Relaxed structures from a DFT study of these cases:
- bulk wurtzite Al0.67Sc0.33N; ordered alloy with zigzag chains of the rarer cation, stress-free
- bulk fluorite-type CoSi2; stress-free
- a shorted capacitor of wurtzite Al0.67Sc0.33N (0001) between Si-ended CoSi2(111) electrodes; 8 cation planes thick, ordered alloy with zigzag chains of the rarer cation, fluorite-type CoSi2 strained to fit the film, abrupt single-domain model

They can include metastable forms, forms that only their symmetry keeps from distorting, and reference structures, such as a clean host or a free molecule. Many lattices were held, and may come from another functional. Learned potentials proposed many of the starting structures, and made any amorphous part.

An electrode's bulk crystal (CoSi2), relaxed in r2SCAN+rVV10 with the lattice free:
{"group": "Fm-3m", "cell": {"a": 5.307}, "sites": [["Co", "4a", 0, 0, 0], ["Si", "8c", 0.25, 0.25, 0.25]]}

A periodic stack of film and electrode (48 Al, 21 Co, 72 N, 24 Sc and 42 Si atoms), relaxed in r2SCAN+rVV10 with its third lattice vector free:
207
Lattice="0 9.8101 0 -8.4546 4.9051 0 -3.4778 -0.9222 29.5116" pbc="T T T"
Al -5.644 6.509 0.042
N -6.473 4.892 0.116
Al -5.599 3.311 0.172
N -8.437 11.759 1.7
N -2.904 1.711 1.802
N -8.525 8.04 1.783
N -2.816 8.097 1.758
N -5.572 6.817 1.878
N -6.044 9.846 1.905
N -0.26 0.086 1.987
N -5.578 3.093 1.986
N -2.94 4.92 1.982
Sc -6.619 4.954 2.259
Sc -0.872 5.005 2.346
Sc -3.938 9.79 2.314
Al -1.111 1.686 2.412
Al -3.796 6.613 2.411
Al -6.728 8.158 2.431
Al -1.048 8.247 2.38
Al -6.707 11.532 2.446
Al -3.797 3.244 2.457
N -1.152 1.825 4.293
N -3.906 3.17 4.333
N -3.91 6.709 4.294
N -6.777 8.06 4.303
N -1.127 8.067 4.27
N -6.776 11.614 4.319
N -6.527 4.943 4.533
N -0.854 4.953 4.476
N -3.762 9.833 4.474
Sc -2.944 4.941 4.821
Sc -8.607 4.95 4.786
Al -2.917 1.695 4.913
Al -5.711 3.264 4.879
Al -5.706 6.616 4.884
Al -8.553 8.156 4.909
Al -2.902 8.17 4.9
Sc -5.84 9.838 4.878
Al -8.545 11.548 4.927
N -2.833 1.793 6.794
N -5.638 3.146 6.773
N -5.631 6.735 6.773
N -8.473 8.061 6.786
N -2.822 8.07 6.781
N -8.47 11.632 6.797
N -8.696 4.94 6.964
N -3.042 4.938 6.975
N -5.893 9.843 7.011
Sc -6.602 4.939 7.254
Sc -0.964 4.94 7.329
Sc -3.797 9.835 7.322
Al -1.051 1.705 7.387
Al -3.863 3.256 7.377
Al -3.858 6.619 7.382
Al -6.693 8.15 7.396
Al -1.047 8.175 7.393
Al -6.689 11.537 7.398
N -1.122 1.811 9.266
N -3.938 3.164 9.258
N -3.939 6.716 9.262
N -6.771 8.055 9.27
N -1.121 8.065 9.271
N -6.766 11.63 9.274
N -6.524 4.937 9.45
N -9.351 9.844 9.487
N -3.716 9.842 9.478
Sc -8.61 4.939 9.787
Sc -2.988 4.939 9.81
Sc -5.816 9.841 9.784
Al -2.9 1.723 9.864
Al -5.716 3.258 9.863
Al -5.721 6.618 9.861
Al -8.543 8.154 9.885
Al -2.898 8.155 9.87
Al -8.539 11.53 9.886
N -2.818 1.831 11.735
N -5.631 3.15 11.741
N -5.643 6.729 11.738
N -2.817 8.05 11.741
N -8.465 8.056 11.762
N -8.456 11.626 11.765
N -5.89 9.841 11.948
N -8.694 4.933 11.965
N -3.06 4.946 11.999
Sc -6.586 4.936 12.246
Sc -3.78 9.847 12.215
Sc -9.408 9.843 12.282
Al -3.866 3.243 12.375
Al -9.512 6.618 12.363
Al -3.88 6.644 12.367
Al -6.688 8.157 12.365
Al -6.675 11.531 12.364
Al -9.509 13.057 12.369
N -9.595 6.716 14.243
N -3.976 6.768 14.245
N -6.777 8.055 14.249
N -6.741 11.637 14.247
N -3.94 3.135 14.258
N -3.682 9.849 14.327
N -9.587 12.939 14.254
N -6.493 4.935 14.383
N -9.335 9.842 14.469
Sc -8.591 4.927 14.68
Sc -3.006 4.967 14.66
Sc -5.749 9.837 14.708
Al -8.552 8.14 14.846
Al -2.921 8.203 14.847
Al -8.508 11.523 14.849
Al -2.914 1.677 14.862
Al -5.711 3.273 14.864
Al -5.744 6.612 14.862
N -8.52 8.019 16.746
N -2.868 8.106 16.741
N -2.855 1.776 16.77
N -5.624 3.192 16.766
N -8.687 4.887 16.782
N -3.092 5.001 16.776
N -5.718 6.717 16.759
N -5.867 9.841 16.82
N -8.422 11.615 16.752
Sc -9.481 9.844 17.123
Al -3.821 3.331 17.271
Al -9.513 6.496 17.321
Al -3.917 6.645 17.331
Al -6.727 8.206 17.279
Al -6.607 11.502 17.333
Al -9.497 13.076 17.257
Sc -6.665 4.928 17.371
Sc -3.842 9.828 17.6
Si -5.9 9.106 19.628
Si -10.624 13.341 19.633
Si -3.516 2.17 19.694
Si -7.131 2.828 19.699
Si -4.66 5.569 19.662
Si -8.256 6.339 19.678
Si -9.543 9.828 19.836
Co -4.227 7.71 19.994
Co -10.303 5.681 20.109
Co -5.535 1.399 20.19
Co -6.677 4.903 20.21
Co -7.868 8.444 20.27
Co -9.117 11.931 20.349
Co -3.11 4.186 20.401
Si -3.861 9.806 20.891
Si -6.237 7.009 20.991
Si -8.707 4.237 21.073
Si -2.693 6.325 21.098
Si -9.888 7.732 21.119
Si -5.123 3.49 21.176
Si -7.518 10.547 21.183
Si -4.253 7.724 22.403
Si -10.274 5.635 22.47
Si -5.544 1.444 22.554
Si -6.682 4.877 22.567
Si -7.888 8.467 22.57
Si -3.104 4.259 22.67
Si -9.143 11.932 22.65
Co -3.852 0.011 23.08
Co -6.237 7 23.227
Co -8.723 4.215 23.357
Co -11.201 11.256 23.412
Co -9.841 7.776 23.451
Co -5.139 3.484 23.612
Co -7.509 10.548 23.603
Si -3.422 2.051 23.818
Si -5.798 9.084 23.844
Si -8.232 6.289 23.913
Si -10.79 13.395 24.127
Si -4.764 5.643 24.234
Si -7.236 2.879 24.349
Si -9.599 9.928 24.278
Si -4.013 0.206 25.365
Si -6.452 7.205 25.518
Si -8.928 4.419 25.688
Si -10.224 8.044 25.722
Si -11.391 11.435 25.687
Co -3.835 2.386 25.911
Si -5.534 3.77 25.932
Si -7.846 10.794 25.924
Co -8.568 6.676 26.034
Co -6.121 9.413 25.984
Co -10.998 3.834 26.404
Co -4.984 5.844 26.566
Co -9.859 9.988 26.753
Co -7.428 2.964 26.925
Si -10.619 6.04 27.019
Si -4.573 8.032 26.953
Si -5.441 1.451 27.07
Si -3.502 4.224 27.149
Si -7.188 5.356 27.144
Si -7.913 8.671 27.114
Si -9.635 12.157 27.199
N -4.676 7.259 28.633
N -10.104 10.981 28.635
N -4.888 1.08 28.742
N -10.403 6.685 28.735
N -7.411 2.322 28.936
N -7.343 5.681 28.898
N -3.827 4.09 28.961
N -7.464 8.81 28.954
Sc -11.869 4.216 29.181
Sc -9.635 8.852 29.222
Sc -6.209 3.912 29.262
Al -3.461 5.936 29.33
Al -3.605 2.269 29.428
Al -6.425 7.256 29.407
Al -6.585 10.531 29.443

A periodic stack of film and electrode (48 Al, 21 Co, 72 N, 24 Sc and 42 Si atoms), relaxed in r2SCAN+rVV10 with its third lattice vector free:
207
Lattice="0 9.8101 0 -8.4546 4.9051 0 -3.36 -0.9592 29.5732" pbc="T T T"
Al -0.085 3.144 0.005
Al -5.473 3.281 0.075
N -6.389 4.871 0.14
Al -5.647 6.523 0.083
N -8.425 11.733 1.718
N -2.866 1.709 1.778
N -2.786 8.106 1.794
N -5.508 3.03 1.91
N -2.948 4.901 1.942
N -5.556 6.8 1.918
N -8.482 8.034 1.854
N -6.013 9.82 1.917
N -8.651 4.959 2.018
Sc -6.544 4.901 2.263
Sc -0.872 4.984 2.346
Sc -3.916 9.805 2.335
Al -1.071 1.658 2.412
Al -3.776 6.607 2.423
Al -1.013 8.23 2.413
Al -6.672 11.512 2.428
Al -3.763 3.218 2.461
Al -6.695 8.146 2.476
N -1.123 1.803 4.299
N -3.877 3.151 4.334
N -3.871 6.693 4.307
N -6.74 8.053 4.343
N -1.094 8.057 4.294
N -6.743 11.613 4.306
N -6.477 4.923 4.543
N -0.835 4.941 4.479
N -3.733 9.822 4.488
Sc -8.56 4.938 4.789
Al -2.883 1.68 4.929
Al -5.676 3.245 4.904
Sc -2.92 4.924 4.851
Al -5.668 6.6 4.9
Al -8.527 8.143 4.916
Al -2.869 8.158 4.915
Sc -5.81 9.835 4.895
Al -8.511 11.532 4.931
N -2.8 1.779 6.807
N -5.603 3.125 6.792
N -5.598 6.717 6.79
N -8.446 8.048 6.796
N -2.79 8.054 6.796
N -8.433 11.613 6.804
N -8.659 4.925 6.972
N -3.012 4.921 6.994
N -5.861 9.829 7.025
Sc -6.567 4.922 7.274
Sc -0.931 4.926 7.347
Sc -3.764 9.82 7.339
Al -1.017 1.688 7.4
Al -3.829 3.238 7.401
Al -3.826 6.605 7.403
Al -6.663 8.135 7.405
Al -1.011 8.159 7.401
Al -6.657 11.52 7.42
N -1.089 1.793 9.279
N -3.905 3.147 9.279
N -3.905 6.701 9.281
N -6.74 8.038 9.28
N -1.087 8.049 9.281
N -6.734 11.614 9.293
N -6.49 4.921 9.465
N -9.318 9.828 9.502
N -3.684 9.826 9.492
Sc -8.576 4.922 9.806
Sc -2.954 4.923 9.832
Sc -5.784 9.823 9.802
Al -2.866 1.704 9.882
Al -5.683 3.242 9.884
Al -5.689 6.603 9.878
Al -8.511 8.138 9.9
Al -2.863 8.14 9.886
Al -8.507 11.515 9.905
N -2.784 1.814 11.753
N -5.598 3.134 11.761
N -5.611 6.716 11.754
N -8.431 8.04 11.776
N -2.783 8.036 11.757
N -8.424 11.61 11.783
N -8.659 4.918 11.98
N -3.027 4.93 12.018
N -5.859 9.826 11.962
Sc -3.749 9.832 12.236
Sc -6.551 4.923 12.268
Sc -9.374 9.826 12.304
Al -3.833 3.226 12.394
Al -9.477 6.603 12.382
Al -3.847 6.631 12.384
Al -6.656 8.142 12.386
Al -6.642 11.515 12.384
Al -9.475 13.044 12.388
N -3.907 3.119 14.276
N -9.559 6.702 14.26
N -3.943 6.755 14.262
N -6.745 8.042 14.269
N -3.652 9.836 14.344
N -6.708 11.621 14.267
N -9.554 12.928 14.271
N -6.457 4.923 14.403
N -9.303 9.827 14.489
Sc -8.555 4.916 14.704
Sc -2.975 4.953 14.679
Sc -5.717 9.822 14.738
Al -2.879 1.662 14.882
Al -5.677 3.259 14.883
Al -5.71 6.601 14.886
Al -8.519 8.125 14.874
Al -2.889 8.191 14.864
Al -8.478 11.51 14.865
N -2.818 1.758 16.789
N -5.589 3.176 16.786
N -8.646 4.875 16.8
N -3.063 4.986 16.793
N -5.681 6.71 16.785
N -8.487 8.009 16.775
N -2.837 8.094 16.754
N -8.393 11.604 16.765
N -5.838 9.829 16.853
Sc -9.452 9.835 17.141
Al -3.786 3.312 17.289
Al -3.879 6.632 17.35
Al -6.695 8.193 17.321
Al -6.583 11.492 17.343
Al -9.464 13.068 17.265
Sc -6.625 4.918 17.398
Al -9.475 6.48 17.361
Sc -3.802 9.815 17.624
Si -10.55 13.322 19.636
Si -3.455 2.15 19.714
Si -7.042 2.804 19.729
Si -4.574 5.544 19.685
Si -8.171 6.329 19.689
Si -5.819 9.077 19.68
Si -9.453 9.794 19.854
Co -4.142 7.679 20.041
Co -10.236 5.669 20.097
Co -6.59 4.884 20.233
Co -5.457 1.368 20.259
Co -7.779 8.415 20.341
Co -3.018 4.156 20.418
Co -9.04 11.896 20.363
Si -3.768 9.777 20.938
Si -8.636 4.226 21.041
Si -6.15 6.979 21.044
Si -2.613 6.288 21.132
Si -5.032 3.467 21.197
Si -9.801 7.702 21.15
Si -7.445 10.513 21.23
Si -4.171 7.703 22.443
Si -10.209 5.623 22.469
Si -5.451 1.41 22.592
Si -6.588 4.87 22.584
Si -7.803 8.441 22.626
Si -3.01 4.223 22.684
Si -9.085 11.905 22.66
Co -3.762 -0.025 23.143
Co -8.661 4.208 23.283
Co -6.146 6.99 23.299
Co -2.67 6.317 23.455
Co -9.755 7.739 23.502
Co -5.027 3.459 23.607
Co -7.457 10.523 23.679
Si -3.337 2.027 23.883
Si -8.147 6.242 23.944
Si -5.721 9.089 23.924
Si -7.127 2.851 24.139
Si -10.669 13.35 24.154
Si -4.69 5.614 24.285
Si -9.555 9.875 24.335
Si -3.853 0.152 25.426
Si -8.784 4.447 25.614
Si -6.351 7.285 25.558
Si -10.239 7.957 25.747
Si -11.301 11.384 25.738
N -7.274 3.411 25.896
Si -5.543 3.831 25.938
Co -3.9 2.341 25.977
Si -7.877 10.668 26.001
Co -8.497 6.651 26.079
Co -5.994 9.518 26.097
Co -10.804 3.77 26.448
Co -4.935 5.835 26.685
Co -9.866 9.882 26.803
Si -4.432 8.033 27.014
Si -10.51 5.993 27.109
Si -3.495 4.127 27.249
Si -7.811 8.602 27.175
Si -7.075 5.647 27.292
Si -5.221 1.437 27.416
Si -9.522 12.054 27.355
Co -7.224 2.4 27.692
N -4.552 7.195 28.687
N -10.051 10.866 28.718
N -10.256 6.677 28.813
N -4.607 0.856 28.98
N -7.233 5.706 29.026
N -7.342 8.754 29.009
N -3.811 3.991 29.076
Sc -6.079 3.952 29.292
Sc -11.694 4.073 29.303
Sc -9.5 8.794 29.296
Al -3.37 5.839 29.414
Al -6.276 7.257 29.516
Al -6.448 10.471 29.46
